Relaxed structures: amorphous Si80B20 oxynitride with 30% N

A learned potential made each cell by melting and quenching, and DFT then relaxed it at 0 K.

A cell of the glass, with its volume free (B7N19O44Si31), relaxed in r2SCAN+rVV10:
101
Lattice="10.8933 0 0 0 10.8933 0 0 0 10.8933" pbc="T T T"
Si 2.461 3.588 0.003
N 4.732 5.134 0.172
O 8.326 6.757 0.508
Si 7.907 2.362 0.553
Si 1.112 0.9 0.702
O 6.392 2.938 0.672
O 2.59 0.224 0.942
Si 4.832 7.972 1.294
O 4.551 9.544 1.348
N 2.338 4.554 1.475
O 3.562 6.982 1.514
Si 3.833 5.381 1.626
O 10.277 5.539 1.787
N 8.385 1.434 1.908
Si 8.763 6.18 1.949
Si 3.31 10.271 2.125
Si 9.757 0.475 2.221
N 0.41 0.789 2.192
Si 0.902 5.154 2.341
O 7.598 5.149 2.403
O 5.801 7.562 2.505
O 2.343 9.045 2.516
O 4.819 4.915 2.827
O 8.591 7.448 2.946
O 10.784 8.703 2.887
B 7.8 0.589 3.025
O 1.446 6.539 2.988
N 8.776 10.324 3.146
Si 1.325 8.114 3.29
Si 6.339 4.988 3.442
N 3.925 0.132 3.533
O 0.602 4.066 3.494
Si 9.331 8.73 3.594
O 2.506 2.695 3.678
N 6.782 0.994 3.877
O 6.655 3.535 4.08
Si 5.653 7.872 4.096
O 6.271 9.368 4.232
B 6.14 2.274 4.282
B 1.497 3.409 4.289
Si 3.451 1.567 4.402
Si 5.478 0.01 4.485
N 6.304 6.297 4.611
O 4.119 8.189 4.645
O 1.553 8.262 4.901
N 4.971 1.908 4.972
O 9.565 8.265 5.142
O 10.892 5.774 5.593
O 2.468 1.221 5.659
N 1.371 3.616 5.749
Si 2.91 8.557 5.696
Si 9.885 6.982 6.105
O 5.199 10.435 6.116
Si 6.877 6.023 6.187
B 0.853 4.902 6.263
O 8.454 6.272 6.389
O 2.595 9.828 6.666
Si 2.007 2.312 6.759
O 3.305 7.458 6.847
O 6.494 4.608 6.877
O 6.02 7.157 6.987
O 10.513 7.593 7.445
N 1.306 5.197 7.61
Si 5.708 10.521 7.583
Si 4.643 7.433 7.729
N 1.014 1.295 7.779
O 3.299 2.579 7.775
Si 1.858 10.658 7.885
B 6.864 4.004 8.046
O 7.311 10.494 7.988
O 8.129 3.522 8.224
O 5.233 8.959 8.392
O 0.776 9.662 8.509
N 5.439 0.913 8.716
B 0.947 4.356 8.732
Si 2.396 5.979 8.748
Si 0.343 8.156 8.763
N 10.728 3.398 8.85
N 4.127 6.324 8.889
O 3.023 0.206 8.961
Si 3.88 1.626 9.01
O 5.984 3.931 9.081
O 7.633 7.775 9.139
O 9.245 5.626 9.247
O 1.698 7.381 9.179
Si 9.232 4.005 9.319
Si 6.928 0.366 9.428
Si 0.471 1.848 9.354
N 1.926 4.689 9.744
Si 6.349 8.552 9.726
Si 8.863 7.036 9.928
O 10.145 8.018 9.957
O 7.925 1.351 10.14
B 4.777 6.282 10.183
O 0.008 0.532 10.296
N 3.932 2.682 10.39
O 6.698 9.961 10.42
Si 5.329 3.634 10.53
N 5.425 7.518 10.654
N 1.369 2.347 10.757
O 8.876 3.538 10.864

A cell of the glass, with its volume free (B8N18O43Si29), relaxed in r2SCAN+rVV10:
98
Lattice="11.0649 0 0 0 11.0649 0 0 0 11.0649" pbc="T T T"
O 10.48 0.948 0.206
B 7.767 4.55 0.344
N 4.258 1.749 0.428
B 5.424 7.778 0.413
Si 8.419 7.217 0.593
O 8.76 5.506 0.791
N 0.477 5.958 0.772
O 4.401 6.902 0.794
Si 10.41 4.646 0.893
N 6.754 7.546 0.978
O 7.127 3.805 1.246
O 8.183 1.439 1.504
B 3.639 2.051 1.477
Si 9.663 0.727 1.578
O 9.501 10.179 1.593
B 3.741 6.349 1.788
N 10.702 3.517 1.952
O 0.412 8.369 2.003
Si 0.91 6.847 2.214
N 8.884 7.722 2.197
Si 7.489 2.645 2.327
N 2.607 6.852 2.539
Si 10.036 8.952 2.473
B 3.786 3.904 2.602
Si 7.22 7.981 2.613
N 3.181 2.678 2.662
N 4.21 5.151 2.656
O 6.032 2.3 2.977
O 7.006 9.517 3.098
N 10.274 1.12 3.19
Si 10.202 2.875 3.334
N 8.492 3.162 3.59
O 0.19 6.208 3.555
O 6.467 7.07 3.755
Si 3.269 6.074 3.936
O 10.222 9.506 3.989
B 3.023 2.113 4.098
O 1.894 1.588 4.533
Si 5.667 1.825 4.496
O 11.051 3.691 4.508
Si 9.967 11.056 4.472
O 5.756 0.235 4.551
Si 6.957 10.215 4.584
O 4.144 2.27 4.841
Si 0.473 5.225 4.848
O 8.363 10.993 4.911
N 2.198 5.33 5.032
Si 7.992 3.38 5.18
N 4.231 6.755 5.186
Si 5.861 7.393 5.261
O 6.648 2.541 5.528
O 7.685 4.95 5.463
O 10.984 0.356 5.692
N 6.464 9 5.653
Si 1.239 1.262 6.04
O 9.191 2.858 6.116
N 10.741 5.323 6.375
Si 3.038 6.094 6.354
O 0.779 2.67 6.684
Si 10.499 3.586 6.758
N 6.464 6.884 6.811
O 2.38 0.603 6.95
Si 7.414 5.508 6.965
O 2.086 7.213 7.036
B 10.064 6.282 7.318
Si 6.848 8.525 7.272
O 3.545 5.093 7.538
O 6.673 4.283 7.715
O 8.795 5.862 7.714
O 10.457 7.481 7.851
O 8.291 8.773 7.89
O 2.442 9.493 8.245
O 10.074 3.448 8.318
O 5.814 9.19 8.305
Si 2.524 0.046 8.52
Si 2.36 7.957 8.474
O 3.785 7.248 8.916
Si 9.581 8.514 8.879
Si 3.76 5.634 9.082
N 4.136 0.131 9.165
Si 6.245 4.004 9.226
O 0.225 5.284 9.178
B 10.492 4.176 9.346
O 5.766 2.499 9.404
N 10.27 9.868 9.438
N 1.398 0.722 9.502
Si 5.307 9.984 9.595
O 5.094 5.032 9.699
O 1.373 7.562 9.718
Si 0.001 0.085 9.998
Si 5.061 1.228 10.12
O 7.508 4.531 10.105
O 2.587 5.269 10.155
O 9.012 7.597 10.224
Si 1.155 6.058 10.258
O 6.227 0.064 10.351
O 10.101 3.855 10.584
O 5.055 8.818 10.718

A cell of the glass, with its volume free (B7N19O44Si31), relaxed in r2SCAN+rVV10:
101
Lattice="11.1385 0 0 0 11.1385 0 0 0 11.1385" pbc="T T T"
O 10.239 1.113 0.232
Si 8.984 8.015 0.213
O 7.64 1.466 0.263
O 5.21 2.256 0.285
Si 1.69 9.175 0.271
O 10.128 6.866 0.501
Si 9.069 2.162 0.621
Si 10.328 10.706 0.709
O 2.616 2.315 0.791
O 3.262 9.179 0.855
Si 4.885 9.428 0.972
O 5.476 10.953 0.982
Si 6.259 1.227 1.082
N 0.759 10.268 1.275
N 8.244 8.251 1.743
O 9.364 10.703 2.067
O 9.01 2.613 2.183
Si 2.788 2.877 2.274
O 5.5 8.797 2.325
O 2.904 4.504 2.373
N 6.613 1.467 2.763
Si 6.944 8.243 2.841
O 4.089 2.197 2.908
Si 9.139 9.288 2.862
Si 0.634 10.364 3.004
O 1.58 2.52 3.262
O 6.525 6.76 3.323
Si 8.062 2.199 3.439
N 10.759 8.997 3.396
O 2.169 10.281 3.48
O 0.048 0.573 3.742
Si 5.21 1.412 3.758
Si 3.358 5.047 3.836
O 4.979 4.762 4.008
N 3.623 6.782 4.001
N 7.86 9.166 4.025
O 4.631 11.062 4.052
O 7.466 3.458 4.316
Si 5.304 6.351 4.27
B 11.057 7.988 4.356
N 9.011 1.369 4.615
B 10.479 1.418 4.562
Si 3.167 10.727 4.664
O 10.015 7.192 4.799
O 1.188 7.743 4.8
Si 1.724 2.56 4.884
N 2.493 4.226 5.142
Si 2.762 7.758 5.149
O 5.408 2.137 5.185
N 2.579 1.086 5.454
N 0.092 2.398 5.461
O 3.303 9.275 5.468
Si 6.601 3.121 5.659
Si 8.217 9.498 5.691
O 9.793 9.971 5.749
O 5.75 6.727 5.779
O 8.238 5.619 5.991
Si 8.418 1.065 6.238
Si 9.229 6.895 6.17
O 7.478 10.85 6.247
O 2.922 6.772 6.469
O 6.076 4.335 6.556
Si 2.591 5.201 6.568
O 7.49 2.288 6.716
Si 6.753 5.789 6.662
N 8.151 8.124 6.727
O 0.872 10.68 6.797
Si 1.968 0.695 7.006
Si 10.789 2.422 7.196
Si 10.432 10.539 7.186
N 9.772 1.041 7.276
O 10.327 6.582 7.312
O 1.302 5.044 7.456
O 3.752 4.542 7.63
O 3.132 0.077 7.919
N 1.258 2.031 7.862
Si 11.019 5.405 8.117
N 10.29 3.817 8.158
O 6.88 6.317 8.181
Si 7.535 7.835 8.346
N 10.074 9.596 8.403
B 3.588 3.677 8.533
O 6.266 8.83 8.522
B 1.645 2.563 9.123
O 4.076 9.189 9.166
Si 3.106 10.439 9.322
N 3.172 2.794 9.426
B 5.359 8.904 9.515
B 9.514 9.129 9.515
N 8.558 7.922 9.674
N 11.136 5.592 9.835
Si 10.597 3.918 9.883
O 1.715 9.906 9.932
O 0.812 2.994 10.086
O 3.648 0.401 10.385
Si 3.744 1.923 10.841
B 0.089 6.722 10.83
O 5.651 8.719 10.845
O 9.427 3.491 10.896
N 9.743 9.492 10.905
O 1.153 7.627 11.039
